Relaxed structures: P6/mmm FeSn(0001) on P-3m1 CaI2(0001)

3 cells of FeSn(0001) on 4 of CaI2(0001), with [01-10] along [11-20]; the film is strained by −2.4% and −2.4% in the plane and +2.6% along its normal. The learned potential PET-MAD placed the film on the substrate, for up to three pairs of terminations. DFT then relaxed up to 6 Å on each side of the interface, with the rest of the substrate held and the rest of the film rigid, and the same atoms of each slab alone.

The interface (12 Ca, 27 Fe, 24 I and 27 Sn atoms), relaxed in r2SCAN+rVV10:
90
Lattice="8.9453 0 0 -4.4726 7.7468 0 0 0 46.08" pbc="T T F"
I 2.234 1.289 6.837
I 6.707 1.289 6.837
I -0.002 5.162 6.837
I 4.471 5.162 6.837
Ca 2.233 3.868 8.603
Ca 6.705 3.868 8.603
Ca -0.004 7.742 8.603
Ca 4.469 7.742 8.603
I -0.001 2.583 10.38
I 4.472 2.583 10.38
I -2.237 6.456 10.38
I 2.236 6.456 10.38
I 2.236 1.291 13.845
I 6.709 1.291 13.845
I 0 5.165 13.845
I 4.473 5.165 13.845
Ca 0 0 15.624
Ca 4.473 0 15.624
Ca -2.236 3.873 15.624
Ca 2.236 3.873 15.624
I 0 2.582 17.403
I 4.473 2.582 17.403
I -2.236 6.456 17.403
I 2.236 6.456 17.403
I 4.476 5.152 20.738
I 2.242 1.276 20.762
I 6.701 1.285 20.765
I -0.005 5.161 20.764
Ca 2.25 3.871 22.509
Ca 6.691 3.874 22.523
Ca 0 7.738 22.539
Ca 4.471 7.718 22.511
I 0 2.569 24.234
I 4.469 2.579 24.313
I -2.243 6.449 24.313
I 2.241 6.438 24.29
Sn 4.552 0.011 27.732
Sn 0.066 2.595 27.731
Sn 4.531 5.189 27.732
Fe 4.546 2.601 28.168
Fe -2.169 6.479 28.172
Fe 0.052 0.017 28.283
Fe 2.305 1.3 28.315
Fe 6.783 1.297 28.284
Fe -2.175 3.887 28.316
Fe 2.296 3.894 28.282
Fe 0.072 5.176 28.281
Fe 2.308 6.479 28.254
Sn 1.562 0.014 30.502
Sn 7.518 0.011 30.515
Sn 3.058 2.599 30.495
Sn 6.025 2.602 30.503
Sn -1.428 5.189 30.496
Sn 1.562 5.189 30.507
Fe 0.067 0.018 32.793
Sn 4.54 0.018 32.793
Fe 2.304 1.309 32.793
Fe 6.776 1.309 32.793
Sn 0.067 2.6 32.793
Fe 4.54 2.6 32.793
Fe -2.169 3.891 32.793
Fe 2.304 3.891 32.793
Fe 0.067 5.182 32.793
Sn 4.54 5.182 32.793
Fe -2.169 6.473 32.793
Fe 2.304 6.473 32.793
Sn 1.558 0.018 35.091
Sn 7.522 0.018 35.091
Sn 3.049 2.6 35.091
Sn 6.031 2.6 35.091
Sn -1.423 5.182 35.091
Sn 1.558 5.182 35.091
Fe 0.067 0.018 37.39
Sn 4.54 0.018 37.39
Fe 2.304 1.309 37.39
Fe 6.776 1.309 37.39
Sn 0.067 2.6 37.39
Fe 4.54 2.6 37.39
Fe -2.169 3.891 37.39
Fe 2.304 3.891 37.39
Fe 0.067 5.182 37.39
Sn 4.54 5.182 37.39
Fe -2.169 6.473 37.39
Fe 2.304 6.473 37.39
Sn 1.558 0.018 39.688
Sn 7.522 0.018 39.688
Sn 3.049 2.6 39.688
Sn 6.031 2.6 39.688
Sn -1.423 5.182 39.688
Sn 1.558 5.182 39.688

The strained slab of P6/mmm FeSn(0001) alone (27 Fe and 27 Sn atoms), relaxed in r2SCAN+rVV10:
54
Lattice="8.9453 0 0 -4.4726 7.7468 0 0 0 25.6" pbc="T T F"
Sn 4.541 0.009 6.529
Sn 0.068 2.592 6.528
Sn 4.541 5.174 6.529
Fe 0.079 0.009 7.109
Fe 2.301 1.294 7.125
Fe 6.771 1.31 7.107
Fe 4.552 2.592 7.109
Fe -2.172 3.876 7.125
Fe 2.299 3.892 7.107
Fe 0.079 5.174 7.109
Fe -2.174 6.474 7.107
Fe 2.301 6.458 7.125
Sn 7.523 0.012 9.348
Sn 3.051 2.594 9.348
Sn -1.422 5.176 9.348
Sn 1.561 0.013 9.366
Sn 6.033 2.595 9.366
Sn 1.561 5.177 9.366
Fe 0.069 0.012 11.651
Sn 4.542 0.012 11.651
Fe 2.305 1.303 11.651
Fe 6.778 1.303 11.651
Sn 0.069 2.594 11.651
Fe 4.542 2.594 11.651
Fe -2.167 3.885 11.651
Fe 2.305 3.885 11.651
Fe 0.069 5.176 11.651
Sn 4.542 5.176 11.651
Fe -2.167 6.467 11.651
Fe 2.305 6.467 11.651
Sn 1.56 0.012 13.949
Sn 7.524 0.012 13.949
Sn 3.051 2.594 13.949
Sn 6.033 2.594 13.949
Sn -1.422 5.176 13.949
Sn 1.56 5.176 13.949
Fe 0.069 0.012 16.248
Sn 4.542 0.012 16.248
Fe 2.305 1.303 16.248
Fe 6.778 1.303 16.248
Sn 0.069 2.594 16.248
Fe 4.542 2.594 16.248
Fe -2.167 3.885 16.248
Fe 2.305 3.885 16.248
Fe 0.069 5.176 16.248
Sn 4.542 5.176 16.248
Fe -2.167 6.467 16.248
Fe 2.305 6.467 16.248
Sn 1.56 0.012 18.546
Sn 7.524 0.012 18.546
Sn 3.051 2.594 18.546
Sn 6.033 2.594 18.546
Sn -1.422 5.176 18.546
Sn 1.56 5.176 18.546

The interface (12 Ca, 27 Fe, 24 I and 27 Sn atoms), relaxed in r2SCAN+rVV10:
90
Lattice="8.9453 0 0 -4.4726 7.7468 0 0 0 46.08" pbc="T T F"
I 2.234 1.289 6.657
I 6.707 1.289 6.657
I -0.002 5.162 6.657
I 4.471 5.162 6.657
Ca 2.233 3.868 8.423
Ca 6.705 3.868 8.423
Ca -0.004 7.742 8.423
Ca 4.469 7.742 8.423
I -0.001 2.583 10.2
I 4.472 2.583 10.2
I -2.237 6.456 10.2
I 2.236 6.456 10.2
I 2.236 1.291 13.665
I 6.709 1.291 13.665
I 0 5.165 13.665
I 4.473 5.165 13.665
Ca 0 0 15.444
Ca 4.473 0 15.444
Ca -2.236 3.873 15.444
Ca 2.236 3.873 15.444
I 0 2.582 17.223
I 4.473 2.582 17.223
I -2.236 6.456 17.223
I 2.236 6.456 17.223
I 2.182 1.249 20.608
I 6.686 1.24 20.6
I -0.029 5.1 20.601
I 4.432 5.113 20.623
Ca -0.042 7.698 22.34
Ca 2.192 3.818 22.391
Ca 6.688 3.811 22.37
Ca 4.429 7.697 22.389
I 4.447 2.53 24.12
I -2.265 6.394 24.113
I 2.166 6.416 24.131
I -0.031 2.518 24.196
Sn 3.417 2.071 27.925
Sn 6.41 2.085 27.902
Sn -1.051 4.664 27.901
Sn 1.943 4.665 27.906
Sn 3.432 7.241 27.913
Sn -2.535 7.26 27.931
Sn 0.445 2.083 30.206
Sn 4.918 4.665 30.206
Sn 0.445 7.247 30.207
Fe 2.681 0.792 30.277
Fe 7.154 0.792 30.257
Fe 4.919 2.082 30.261
Fe -1.791 3.373 30.256
Fe 2.681 3.374 30.264
Fe 0.445 4.665 30.255
Fe -1.791 5.956 30.263
Fe 2.681 5.955 30.261
Fe -4.028 7.248 30.269
Sn 3.425 2.08 32.538
Sn 6.412 2.087 32.534
Sn -1.048 4.659 32.534
Sn 1.937 4.67 32.535
Sn 3.423 7.243 32.536
Sn -2.535 7.25 32.539
Fe 2.681 0.792 34.795
Fe 7.154 0.792 34.795
Sn 0.445 2.083 34.795
Fe 4.918 2.083 34.795
Fe -1.792 3.374 34.795
Fe 2.681 3.374 34.795
Fe 0.445 4.665 34.795
Sn 4.918 4.665 34.795
Fe -1.792 5.956 34.795
Fe 2.681 5.956 34.795
Fe -4.028 7.247 34.795
Sn 0.445 7.247 34.795
Sn 3.427 2.083 37.094
Sn 6.408 2.083 37.094
Sn -1.046 4.665 37.094
Sn 1.936 4.665 37.094
Sn -2.537 7.247 37.094
Sn 3.427 7.247 37.094
Fe 2.681 0.792 39.392
Fe 7.154 0.792 39.392
Sn 0.445 2.083 39.392
Fe 4.918 2.083 39.392
Fe -1.792 3.374 39.392
Fe 2.681 3.374 39.392
Fe 0.445 4.665 39.392
Sn 4.918 4.665 39.392
Fe -1.792 5.956 39.392
Fe 2.681 5.956 39.392
Fe -4.028 7.247 39.392
Sn 0.445 7.247 39.392

The strained slab of P6/mmm FeSn(0001) alone (27 Fe and 27 Sn atoms), relaxed in r2SCAN+rVV10:
54
Lattice="8.9453 0 0 -4.4726 7.7468 0 0 0 25.6" pbc="T T F"
Sn 3.421 2.077 7.049
Sn 6.409 2.088 7.049
Sn -1.051 4.659 7.049
Sn 1.937 4.671 7.049
Sn 3.421 7.242 7.049
Sn -2.536 7.253 7.049
Sn 0.443 2.083 9.348
Sn 4.916 4.665 9.348
Sn 0.443 7.248 9.348
Fe 2.679 0.792 9.402
Fe 7.152 0.792 9.399
Fe 4.916 2.083 9.399
Fe -1.793 3.374 9.402
Fe 2.679 3.374 9.399
Fe 0.443 4.665 9.399
Fe -1.793 5.956 9.399
Fe 2.679 5.956 9.402
Fe -4.03 7.248 9.399
Sn 3.423 2.079 11.68
Sn 6.409 2.087 11.68
Sn -1.049 4.661 11.68
Sn 1.937 4.669 11.68
Sn 3.423 7.244 11.68
Sn -2.536 7.252 11.68
Fe 2.681 0.792 13.949
Fe 7.154 0.792 13.949
Sn 0.445 2.083 13.949
Fe 4.917 2.083 13.949
Fe -1.792 3.374 13.949
Fe 2.681 3.374 13.949
Fe 0.444 4.665 13.949
Sn 4.917 4.665 13.949
Fe -1.792 5.956 13.949
Fe 2.681 5.956 13.949
Fe -4.028 7.248 13.949
Sn 0.444 7.248 13.949
Sn 3.426 2.083 16.248
Sn 6.408 2.083 16.248
Sn -1.046 4.665 16.248
Sn 1.935 4.665 16.248
Sn -2.537 7.248 16.248
Sn 3.426 7.248 16.248
Fe 2.681 0.792 18.546
Fe 7.154 0.792 18.546
Sn 0.445 2.083 18.546
Fe 4.917 2.083 18.546
Fe -1.792 3.374 18.546
Fe 2.681 3.374 18.546
Fe 0.444 4.665 18.546
Sn 4.917 4.665 18.546
Fe -1.792 5.956 18.546
Fe 2.681 5.956 18.546
Fe -4.028 7.248 18.546
Sn 0.444 7.248 18.546

The interface (12 Ca, 27 Fe, 24 I and 27 Sn atoms), relaxed in r2SCAN+rVV10:
90
Lattice="8.9453 0 0 -4.4726 7.7468 0 0 0 50.4" pbc="T T F"
I 2.234 1.289 7.692
I 6.707 1.289 7.692
I -0.002 5.162 7.692
I 4.471 5.162 7.692
Ca 2.233 3.868 9.459
Ca 6.705 3.868 9.459
Ca -0.004 7.742 9.459
Ca 4.469 7.742 9.459
I -0.001 2.583 11.236
I 4.472 2.583 11.236
I -2.237 6.456 11.236
I 2.236 6.456 11.236
I 2.236 1.291 14.7
I 6.709 1.291 14.7
I 0 5.165 14.7
I 4.473 5.165 14.7
Ca 0 0 16.479
Ca 4.473 0 16.479
Ca -2.236 3.873 16.479
Ca 2.236 3.873 16.479
I 0 2.582 18.258
I 4.473 2.582 18.258
I -2.236 6.456 18.258
I 2.236 6.456 18.258
I 2.235 1.285 21.821
I 6.729 1.286 21.811
I 0.026 5.158 21.802
I 4.482 5.178 21.822
Ca -0.002 0.008 23.61
Ca -2.209 3.881 23.569
Ca 2.253 3.869 23.591
Ca 0.013 7.732 23.572
I 4.52 2.567 25.313
I 0.016 2.602 25.385
I 2.231 6.44 25.383
I -2.236 6.465 25.359
Sn 8.162 0.369 29.012
Sn 3.636 2.969 29.035
Sn -0.763 5.514 29.017
Sn 2.188 0.368 30.832
Sn 6.659 2.95 30.829
Sn 2.187 5.533 30.839
Fe 6.671 0.367 31.261
Fe -0.057 1.644 31.266
Fe 4.417 1.668 31.266
Fe 2.191 2.948 31.281
Fe -0.053 4.245 31.273
Fe 4.416 4.228 31.268
Fe -2.272 5.53 31.261
Fe -0.057 6.809 31.261
Fe 4.419 6.83 31.264
Sn 5.164 0.355 33.48
Sn 8.151 0.367 33.491
Sn 0.687 2.936 33.488
Sn 3.681 2.95 33.494
Sn -0.794 5.534 33.492
Sn 5.165 5.521 33.482
Sn 2.188 0.366 35.769
Fe 6.661 0.366 35.769
Fe -0.048 1.657 35.769
Fe 4.425 1.657 35.769
Fe 2.188 2.949 35.769
Sn 6.661 2.949 35.769
Fe -0.048 4.24 35.769
Fe 4.425 4.24 35.769
Fe -2.284 5.531 35.769
Sn 2.188 5.531 35.769
Fe -0.048 6.822 35.769
Fe 4.425 6.822 35.769
Sn 5.17 0.366 38.067
Sn 8.152 0.366 38.067
Sn 0.697 2.949 38.067
Sn 3.679 2.949 38.067
Sn -0.794 5.531 38.067
Sn 5.17 5.531 38.067
Sn 2.188 0.366 40.366
Fe 6.661 0.366 40.366
Fe -0.048 1.657 40.366
Fe 4.425 1.657 40.366
Fe 2.188 2.949 40.366
Sn 6.661 2.949 40.366
Fe -0.048 4.24 40.366
Fe 4.425 4.24 40.366
Fe -2.284 5.531 40.366
Sn 2.188 5.531 40.366
Fe -0.048 6.822 40.366
Fe 4.425 6.822 40.366
Sn 5.17 0.366 42.664
Sn 0.697 2.949 42.664
Sn 5.17 5.531 42.664

The strained slab of P6/mmm FeSn(0001) alone (27 Fe and 27 Sn atoms), relaxed in r2SCAN+rVV10:
54
Lattice="8.9453 0 0 -4.4726 7.7468 0 0 0 26.88" pbc="T T F"
Sn 8.153 0.37 6.697
Sn 3.681 2.952 6.697
Sn -0.792 5.534 6.697
Sn 2.188 0.367 8.509
Sn 6.66 2.949 8.509
Sn 2.188 5.531 8.509
Fe 6.666 0.365 8.945
Fe -0.055 1.646 8.943
Fe 4.42 1.661 8.945
Fe 2.194 2.947 8.945
Fe -0.053 4.244 8.945
Fe 4.418 4.228 8.943
Fe -2.279 5.529 8.945
Fe -0.055 6.811 8.943
Fe 4.42 6.826 8.945
Sn 5.162 0.353 11.156
Sn 8.151 0.366 11.166
Sn 0.69 2.935 11.156
Sn 3.679 2.948 11.166
Sn -0.794 5.53 11.166
Sn 5.162 5.518 11.156
Sn 2.187 0.364 13.44
Fe 6.66 0.364 13.44
Fe -0.049 1.655 13.44
Fe 4.423 1.655 13.44
Fe 2.187 2.947 13.44
Sn 6.66 2.947 13.44
Fe -0.049 4.238 13.44
Fe 4.423 4.238 13.44
Fe -2.286 5.529 13.44
Sn 2.187 5.529 13.44
Fe -0.049 6.82 13.44
Fe 4.423 6.82 13.44
Sn 5.169 0.364 15.739
Sn 8.15 0.364 15.739
Sn 0.696 2.947 15.739
Sn 3.678 2.947 15.739
Sn -0.795 5.529 15.739
Sn 5.169 5.529 15.739
Sn 2.187 0.364 18.037
Fe 6.66 0.364 18.037
Fe -0.049 1.655 18.037
Fe 4.423 1.655 18.037
Fe 2.187 2.947 18.037
Sn 6.66 2.947 18.037
Fe -0.049 4.238 18.037
Fe 4.423 4.238 18.037
Fe -2.286 5.529 18.037
Sn 2.187 5.529 18.037
Fe -0.049 6.82 18.037
Fe 4.423 6.82 18.037
Sn 5.169 0.364 20.335
Sn 0.696 2.947 20.335
Sn 5.169 5.529 20.335
